Relaxed structures from a DFT study of randomly placed Si vacancies in HfSi (Pnma); 6.2 per 100 lattice sites, or 12% of the Si sites

They can include metastable forms, forms that only their symmetry keeps from distorting, and reference structures, such as a clean host or a free molecule. Many lattices were held, and may come from another functional. Learned potentials proposed many of the starting structures, and made any amorphous part.

A periodic cell (96 Hf and 84 Si atoms), relaxed in PBEsol with the lattice free:
180
Lattice="-13.6617 -0.0019 -0.0343 -0.0022 -14.7545 -0.0154 0.0389 0.016 15.6258" pbc="T T T"
Hf -12.514 -13.785 0.6
Hf -5.603 -13.805 0.64
Si -3.634 -11.895 0.626
Hf -5.651 -10.152 0.597
Hf -12.509 -6.455 0.617
Hf -5.608 -6.484 0.635
Hf -12.494 -2.795 0.633
Hf -5.627 -2.773 0.61
Si -10.551 -11.986 0.717
Hf -12.527 -10.171 0.655
Si -3.643 -8.397 0.659
Si -10.576 -8.305 0.715
Si -10.573 -4.619 0.718
Si -3.675 -4.625 0.694
Si -10.573 -0.911 0.696
Si -3.68 -0.922 0.735
Si -7.132 -8.3 1.849
Si -7.115 -4.624 1.849
Hf -9.045 -13.84 1.932
Hf -2.181 -13.792 1.91
Si -7.125 -11.981 1.86
Hf -2.118 -10.159 1.937
Hf -9.057 -10.131 1.948
Hf -9.063 -6.454 1.941
Hf -2.223 -6.475 1.942
Hf -9.045 -2.771 1.92
Hf -2.178 -2.801 1.921
Si -7.106 -0.917 1.858
Si -0.277 -0.914 1.898
Si -0.256 -8.228 1.964
Si -13.403 -13.747 3.199
Hf -11.439 -11.964 3.214
Hf -4.556 -11.963 3.207
Si -13.374 -10.151 3.245
Hf -4.621 -8.289 3.184
Hf -4.592 -4.634 3.218
Si -13.405 -2.84 3.22
Hf -11.469 -0.905 3.238
Hf -4.591 -0.923 3.244
Si -6.512 -13.818 3.308
Si -6.524 -10.142 3.306
Hf -11.462 -8.27 3.264
Si -6.536 -6.457 3.31
Hf -11.476 -4.63 3.251
Si -6.531 -2.774 3.304
Si -9.966 -2.78 4.433
Si -3.09 -2.786 4.449
Si -9.987 -13.755 4.525
Si -3.094 -13.836 4.453
Hf -8.006 -11.977 4.543
Hf -1.19 -11.946 4.532
Si -9.98 -10.194 4.531
Si -3.108 -9.997 4.529
Hf -8.033 -8.289 4.546
Si -3.156 -6.56 4.536
Si -9.985 -6.443 4.477
Hf -1.184 -4.688 4.495
Hf -8.018 -4.622 4.538
Hf -8.03 -0.917 4.54
Hf -1.158 -0.923 4.549
Hf -1.082 -8.214 4.563
Hf -12.448 -13.818 5.802
Hf -5.587 -13.823 5.837
Hf -12.429 -10.135 5.826
Hf -5.586 -10.099 5.848
Hf -12.479 -2.815 5.803
Hf -5.619 -2.814 5.843
Si -3.662 -11.944 5.878
Si -10.522 -8.285 5.921
Hf -5.596 -6.459 5.853
Hf -12.45 -6.416 5.902
Si -10.516 -4.599 5.92
Si -3.661 -4.635 5.882
Si -3.681 -0.96 5.921
Si -10.537 -0.93 5.903
Si -7.122 -11.966 7.031
Hf -9.047 -13.813 7.112
Hf -2.19 -13.832 7.121
Si -0.266 -11.966 7.056
Hf -9.04 -10.131 7.126
Hf -2.193 -10.101 7.127
Si -7.093 -8.277 7.086
Si -0.249 -8.256 7.122
Hf -9.015 -6.424 7.135
Hf -2.152 -6.434 7.103
Hf -9.014 -2.79 7.12
Hf -2.137 -2.827 7.109
Si -7.103 -0.932 7.08
Si -0.252 -0.932 7.075
Hf -11.417 -11.969 8.423
Hf -4.581 -11.958 8.418
Hf -11.45 -8.247 8.44
Si -6.566 -6.347 8.431
Hf -11.406 -4.622 8.437
Hf -4.545 -4.619 8.409
Si -6.559 -2.861 8.431
Si -13.362 -2.836 8.423
Hf -11.432 -0.914 8.432
Hf -4.603 -0.942 8.449
Si -13.352 -13.815 8.473
Si -6.531 -13.811 8.495
Si -13.358 -10.117 8.477
Si -6.535 -10.134 8.507
Hf -4.613 -8.26 8.451
Si -3.059 -6.449 9.64
Si -9.935 -2.766 9.648
Si -9.925 -13.826 9.659
Si -3.105 -13.826 9.654
Hf -1.182 -11.972 9.74
Si -9.938 -10.106 9.652
Si -3.083 -10.106 9.668
Hf -1.144 -8.262 9.741
Si -9.947 -6.447 9.685
Hf -1.144 -4.623 9.747
Si -3.07 -2.774 9.662
Hf -1.155 -0.912 9.749
Hf -8.007 -11.963 9.759
Hf -7.991 -8.276 9.772
Hf -8.018 -4.6 9.796
Hf -7.985 -0.934 9.759
Hf -12.453 -13.811 11.006
Hf -5.594 -13.825 11.005
Hf -12.437 -10.128 10.997
Hf -5.634 -10.123 11.038
Hf -12.468 -6.451 11.02
Hf -5.593 -6.451 10.991
Hf -12.455 -2.765 11.009
Hf -5.629 -2.76 11.027
Si -10.519 -11.968 11.108
Si -3.69 -11.963 11.109
Si -10.522 -8.285 11.136
Si -3.675 -8.287 11.118
Si -10.524 -4.6 11.128
Si -3.672 -4.609 11.103
Si -10.519 -0.918 11.123
Si -3.682 -0.925 11.124
Hf -9.051 -13.814 12.345
Hf -2.205 -13.808 12.335
Si -0.25 -11.908 12.315
Hf -8.998 -10.129 12.338
Hf -2.189 -6.458 12.347
Si -0.273 -4.606 12.289
Hf -8.988 -2.764 12.334
Hf -2.196 -2.764 12.35
Si -0.267 -0.905 12.293
Si -7.039 -12.067 12.365
Hf -2.211 -10.137 12.359
Si -0.244 -8.364 12.359
Si -7.03 -8.187 12.378
Hf -9.048 -6.449 12.365
Si -7.041 -4.698 12.355
Si -7.053 -0.822 12.355
Si -13.389 -13.77 13.685
Hf -11.459 -11.944 13.651
Hf -4.594 -11.949 13.662
Si -6.519 -10.129 13.703
Hf -11.458 -8.322 13.677
Hf -4.569 -8.335 13.676
Si -13.378 -6.49 13.705
Hf -11.448 -4.617 13.659
Hf -4.597 -4.641 13.657
Si -13.36 -2.76 13.709
Si -6.516 -2.76 13.693
Hf -11.443 -0.893 13.66
Hf -4.606 -0.878 13.675
Si -9.921 -13.798 14.848
Si -3.106 -13.782 14.883
Hf -7.974 -11.987 14.943
Hf -1.212 -11.815 14.873
Si -9.931 -10.137 14.885
Hf -8.001 -8.28 14.941
Si -9.935 -6.458 14.868
Si -3.088 -6.502 14.896
Hf -7.985 -4.63 14.937
Si -9.907 -2.757 14.873
Si -3.105 -2.756 14.857
Hf -7.983 -0.881 14.945
Hf -1.146 -8.42 14.982
Hf -1.174 -4.627 14.968
Hf -1.175 -0.891 14.976

A periodic cell (96 Hf and 84 Si atoms), relaxed in PBEsol with the lattice free:
180
Lattice="-13.6247 -0.0046 0.0039 -0.0008 -11.0985 -10.4174 -0.0066 -11.0953 10.4141" pbc="T T T"
Si -7.076 -12.002 -8.537
Hf -9.005 -10.165 -8.46
Hf -2.264 -10.09 -8.493
Hf -11.409 -12.01 -7.165
Hf -4.538 -11.969 -7.159
Si -13.416 -10.226 -7.179
Hf -11.432 -8.334 -7.158
Si -13.397 -13.763 -7.136
Si -6.492 -13.847 -7.096
Si -6.47 -10.165 -7.038
Hf -4.52 -8.331 -7.004
Hf -1.206 -15.726 -5.855
Si -9.932 -13.862 -5.926
Si -3.112 -13.852 -5.926
Hf -8.007 -12.012 -5.856
Hf -1.258 -11.941 -5.85
Si -9.937 -10.158 -5.926
Hf -1.328 -8.345 -5.912
Si -9.938 -6.476 -5.923
Hf -7.999 -15.706 -5.847
Hf -8.002 -8.318 -5.816
Hf -12.44 -13.881 -4.58
Hf -5.614 -13.88 -4.565
Hf -12.482 -10.152 -4.588
Hf -12.486 -6.447 -4.576
Si -10.517 -15.727 -4.473
Si -3.702 -15.746 -4.498
Si -10.53 -12.011 -4.474
Si -3.692 -11.967 -4.534
Hf -5.599 -10.141 -4.532
Si -10.548 -8.297 -4.461
Hf -5.521 -6.521 -4.522
Si -0.345 -8.291 -3.366
Hf -9.029 -17.586 -3.25
Hf -2.235 -17.577 -3.25
Si -7.053 -15.813 -3.275
Si -0.277 -15.664 -3.268
Hf -9.018 -13.885 -3.256
Hf -2.248 -13.88 -3.272
Si -0.275 -12.096 -3.275
Si -7.1 -12.009 -3.344
Hf -2.214 -10.174 -3.293
Si -7.073 -8.298 -3.3
Hf -2.251 -6.457 -3.3
Hf -9.027 -10.15 -3.25
Hf -9.012 -6.462 -3.246
Hf -11.408 -19.425 -1.963
Hf -4.61 -12.026 -1.965
Hf -4.602 -8.305 -1.955
Si -13.414 -6.386 -1.995
Si -6.554 -6.379 -1.958
Hf -11.411 -4.613 -1.977
Hf -4.577 -4.615 -1.963
Si -13.361 -2.822 -1.953
Si -6.556 -2.788 -1.955
Hf -4.676 -19.384 -1.874
Si -13.354 -17.579 -1.913
Hf -4.61 -15.765 -1.944
Hf -11.443 -15.72 -1.935
Si -6.524 -13.9 -1.905
Hf -11.447 -12.057 -1.938
Si -13.361 -10.185 -1.927
Si -6.53 -10.167 -1.874
Hf -11.443 -8.295 -1.949
Si -9.892 -17.579 -0.752
Si -3.098 -13.892 -0.766
Si -9.901 -21.261 -0.735
Si -3.154 -21.194 -0.684
Hf -1.179 -19.426 -0.659
Si -3.127 -17.624 -0.663
Hf -7.96 -15.767 -0.653
Hf -1.183 -15.73 -0.673
Si -9.929 -13.907 -0.724
Hf -1.176 -12.052 -0.675
Hf -8.012 -12.039 -0.66
Si -9.943 -10.182 -0.743
Si -3.088 -10.179 -0.744
Hf -8.023 -8.296 -0.654
Hf -1.179 -8.312 -0.674
Si -3.098 -6.461 -0.733
Si -9.972 -6.39 -0.657
Si -3.105 -2.762 -0.745
Hf -1.189 -0.906 -0.666
Hf -7.945 -19.413 -0.615
Hf -8 -4.607 -0.621
Hf -1.182 -4.601 -0.623
Si -9.967 -2.842 -0.644
Hf -7.999 -0.948 -0.636
Hf -12.436 -21.301 0.644
Hf -12.433 -17.581 0.633
Hf -5.617 -13.901 0.638
Hf -12.439 -10.182 0.629
Hf -5.62 -10.163 0.649
Hf -12.438 -6.452 0.634
Hf -5.613 -6.469 0.637
Hf -5.599 -2.753 0.639
Hf -5.591 -21.228 0.664
Si -10.508 -19.431 0.713
Hf -5.533 -17.653 0.735
Si -10.495 -15.751 0.727
Si -3.668 -15.743 0.709
Hf -12.44 -13.896 0.661
Si -10.51 -12.045 0.725
Si -3.688 -12.032 0.699
Si -10.517 -8.304 0.702
Si -3.683 -8.316 0.723
Si -3.685 -4.603 0.728
Hf -12.439 -2.745 0.663
Si -10.504 -0.931 0.729
Si -3.664 -0.893 0.696
Si -0.294 -19.438 1.85
Si -7.045 -19.429 1.946
Si -7.062 -15.771 1.891
Si -0.325 -15.753 1.872
Si -7.097 -12.039 1.874
Si -0.303 -12.037 1.874
Hf -9.031 -10.18 1.939
Si -7.125 -8.306 1.879
Si -0.294 -8.315 1.862
Hf -9.047 -6.445 1.942
Si -7.114 -4.608 1.866
Si -0.259 -4.589 1.902
Hf -2.194 -2.732 1.935
Hf -9.006 -17.596 1.968
Hf -2.257 -17.646 1.957
Hf -9.002 -13.902 1.956
Hf -2.228 -13.887 1.96
Hf -2.225 -10.184 1.97
Hf -2.21 -6.444 1.968
Hf -9.026 -2.767 1.958
Hf -4.602 -12.012 3.248
Hf -11.405 -8.318 3.242
Hf -4.622 -8.321 3.246
Si -13.4 -17.604 3.318
Hf -4.573 -15.768 3.271
Hf -11.452 -15.743 3.251
Si -13.38 -13.906 3.342
Si -6.487 -13.906 3.327
Hf -11.43 -12.053 3.253
Si -13.336 -10.183 3.322
Si -6.534 -10.182 3.327
Si -13.331 -6.475 3.329
Si -6.532 -6.455 3.329
Hf -11.425 -4.59 3.268
Hf -4.572 -4.619 3.261
Si -6.471 -17.593 3.398
Hf -1.286 -15.776 4.526
Si -9.942 -13.898 4.477
Si -3.172 -13.871 4.502
Hf -7.999 -12.059 4.547
Si -9.925 -10.194 4.474
Hf -1.184 -8.331 4.546
Si -9.92 -6.468 4.486
Hf -7.996 -15.722 4.57
Hf -1.234 -12.018 4.555
Si -3.19 -10.095 4.593
Hf -7.99 -8.339 4.58
Si -3.147 -6.552 4.559
Si -3.715 -15.724 5.905
Hf -12.453 -13.899 5.865
Hf -5.707 -13.875 5.912
Si -10.487 -12.058 5.941
Hf -12.415 -10.19 5.855
Hf -5.665 -10.176 5.881
Si -10.5 -8.337 5.94
Hf -12.436 -6.478 5.853
Hf -5.591 -6.529 5.861
Si -10.513 -15.721 5.958
Si -3.754 -12.025 5.951
Hf -8.911 -13.884 7.13
Hf -2.194 -13.878 7.137
Si -0.299 -12.021 7.089
Hf -8.979 -10.198 7.138
Si -0.33 -8.336 7.059
Hf -2.246 -10.18 7.166
Si -7.06 -8.28 7.185
Hf -11.397 -12.042 8.464
Hf -4.608 -12.018 8.462
Si -13.335 -10.174 8.522
Si -6.566 -10.242 8.473

A periodic cell (96 Hf and 84 Si atoms), relaxed in PBEsol with the lattice free:
180
Lattice="6.8244 -11.0853 -0.005 13.6361 7.3822 0.0113 0.0068 0.0112 15.6409" pbc="T T T"
Hf 8.021 -10.161 0.626
Hf 8.011 -2.786 0.611
Hf 14.786 -2.794 0.633
Si 16.786 -1.021 0.633
Hf 14.842 0.914 0.637
Hf 14.841 4.617 0.648
Si 9.984 -8.319 0.73
Hf 8.026 -6.464 0.658
Hf 14.797 -6.435 0.671
Si 3.141 -4.616 0.708
Si 9.967 -4.624 0.712
Si 16.752 -4.554 0.681
Si 3.148 -0.913 0.702
Hf 7.989 0.922 0.683
Si 9.919 -0.939 0.769
Si 9.899 2.788 0.759
Si 6.557 -8.318 1.876
Hf 4.633 -6.468 1.932
Hf 11.469 -6.443 1.931
Hf 4.613 -2.767 1.94
Si 13.343 -0.932 1.892
Si 13.345 2.77 1.882
Si 13.357 6.46 1.886
Si 6.578 -4.556 1.956
Hf 11.411 -2.789 1.957
Hf 18.265 -2.773 1.964
Si 6.577 -0.969 1.951
Hf 4.655 0.91 1.965
Hf 11.395 0.924 1.997
Si 6.558 2.739 1.951
Hf 11.413 4.623 1.967
Hf 15.859 -4.635 3.244
Si 13.905 -2.838 3.243
Hf 2.241 -0.917 3.25
Hf 15.86 -0.921 3.24
Si 7.153 -10.171 3.332
Hf 9.059 -8.323 3.254
Si 7.137 -6.458 3.315
Si 13.875 -6.426 3.273
Hf 9.06 -4.615 3.263
Hf 8.895 -0.929 3.293
Si 13.946 0.93 3.33
Hf 8.996 2.75 3.298
Hf 15.875 2.782 3.26
Si 13.947 4.616 3.342
Hf 5.642 -8.319 4.548
Si 10.558 -6.506 4.478
Si 17.338 -2.777 4.476
Si 3.792 -2.717 4.472
Si 10.458 -2.673 4.546
Hf 5.751 -0.818 4.519
Si 17.384 0.937 4.483
Hf 5.651 2.636 4.54
Si 10.504 4.602 4.487
Hf 5.688 -4.571 4.551
Hf 12.415 -4.601 4.55
Hf 12.467 -0.927 4.558
Si 10.455 0.828 4.566
Hf 12.424 2.751 4.558
Hf 12.433 6.456 4.565
Si 10.003 -8.403 5.846
Hf 14.819 -6.497 5.847
Hf 14.828 -2.763 5.844
Si 3.216 -0.836 5.831
Hf 8.022 -10.168 5.853
Hf 8.054 -6.47 5.863
Si 3.157 -4.597 5.913
Si 9.959 -4.595 5.913
Si 16.74 -4.629 5.932
Hf 8.049 -2.693 5.904
Si 16.767 -0.923 5.929
Hf 8.019 0.864 5.915
Hf 14.852 0.929 5.861
Si 9.94 2.739 5.941
Hf 14.865 4.634 5.874
Si 6.539 -8.316 7.093
Si 6.558 -4.597 7.087
Si 13.333 -4.61 7.084
Si 6.531 -0.924 7.138
Si 13.325 -0.916 7.072
Si 6.536 2.754 7.1
Si 13.33 2.764 7.095
Si 13.339 6.455 7.098
Hf 4.619 -6.453 7.159
Hf 11.422 -6.483 7.158
Hf 4.612 -2.761 7.186
Hf 18.238 -2.784 7.176
Hf 11.403 -2.739 7.165
Hf 4.627 0.93 7.208
Hf 11.4 0.899 7.189
Hf 11.402 4.613 7.193
Hf 9.062 -8.313 8.449
Hf 2.22 -0.931 8.415
Si 7.128 -10.166 8.542
Hf 9.053 -4.606 8.469
Hf 15.859 -4.635 8.477
Si 13.924 -2.762 8.533
Hf 9.043 -0.906 8.495
Hf 15.861 -0.922 8.463
Si 13.934 0.928 8.54
Hf 9.013 2.758 8.47
Hf 15.881 2.78 8.465
Si 7.122 -6.46 8.554
Si 13.927 -6.471 8.551
Si 7.12 -2.758 8.573
Si 7.113 0.918 8.59
Si 13.936 4.608 8.559
Si 10.528 -6.459 9.703
Si 10.521 -2.766 9.717
Si 17.327 -2.773 9.712
Si 17.344 0.912 9.715
Hf 5.643 -8.327 9.787
Hf 5.626 -4.593 9.785
Hf 12.456 -4.615 9.789
Si 3.668 -2.683 9.779
Hf 5.649 -0.914 9.821
Hf 12.425 -0.902 9.757
Si 3.657 0.838 9.783
Si 10.482 1.004 9.794
Hf 5.63 2.749 9.799
Hf 12.461 2.77 9.794
Si 10.462 4.535 9.8
Hf 12.424 6.45 9.784
Hf 8.029 -10.177 11.091
Si 9.969 -8.337 11.13
Hf 14.836 -6.616 11.143
Hf 8.048 -6.468 11.072
Si 3.127 -4.605 11.141
Hf 8.027 -2.755 11.098
Hf 14.823 -2.773 11.086
Si 9.96 -0.894 11.149
Hf 14.826 0.92 11.085
Hf 8.065 1.035 11.135
Hf 14.86 4.635 11.109
Si 9.967 -4.61 11.183
Si 16.72 -4.648 11.157
Si 16.729 -0.929 11.165
Si 13.384 -4.631 12.332
Si 6.567 -0.827 12.347
Si 13.332 2.772 12.31
Si 13.344 6.445 12.317
Si 6.58 -8.24 12.371
Hf 4.603 -6.472 12.379
Hf 11.461 -6.492 12.378
Si 6.565 -4.683 12.38
Hf 18.269 -2.77 12.357
Hf 4.635 -2.742 12.352
Hf 11.463 -2.737 12.379
Hf 4.585 0.898 12.36
Hf 11.374 0.974 12.407
Hf 11.383 4.597 12.409
Si 7.086 -10.146 13.731
Hf 9.034 -8.312 13.681
Si 13.91 -6.488 13.734
Hf 9.012 -4.633 13.694
Hf 15.827 -4.593 13.72
Si 7.094 -2.75 13.723
Si 13.914 -2.682 13.697
Hf 2.215 -0.905 13.681
Hf 9.022 -0.873 13.693
Hf 15.885 -0.931 13.686
Si 13.881 0.836 13.671
Hf 8.962 2.746 13.745
Hf 15.832 2.768 13.697
Si 13.904 4.63 13.782
Si 10.524 -6.469 14.908
Si 3.756 -2.759 14.899
Si 10.492 -2.757 14.89
Si 3.742 0.95 14.89
Si 17.366 0.912 14.914
Si 10.473 4.634 14.945
Hf 5.643 -8.298 14.967
Hf 5.666 -4.64 14.984
Hf 12.449 -4.591 14.971
Hf 5.664 -0.868 14.966
Hf 12.404 -0.913 15.017
Si 10.477 0.941 14.968
Hf 5.661 2.788 15.012
Hf 12.428 2.766 14.997
Hf 12.398 6.501 14.992
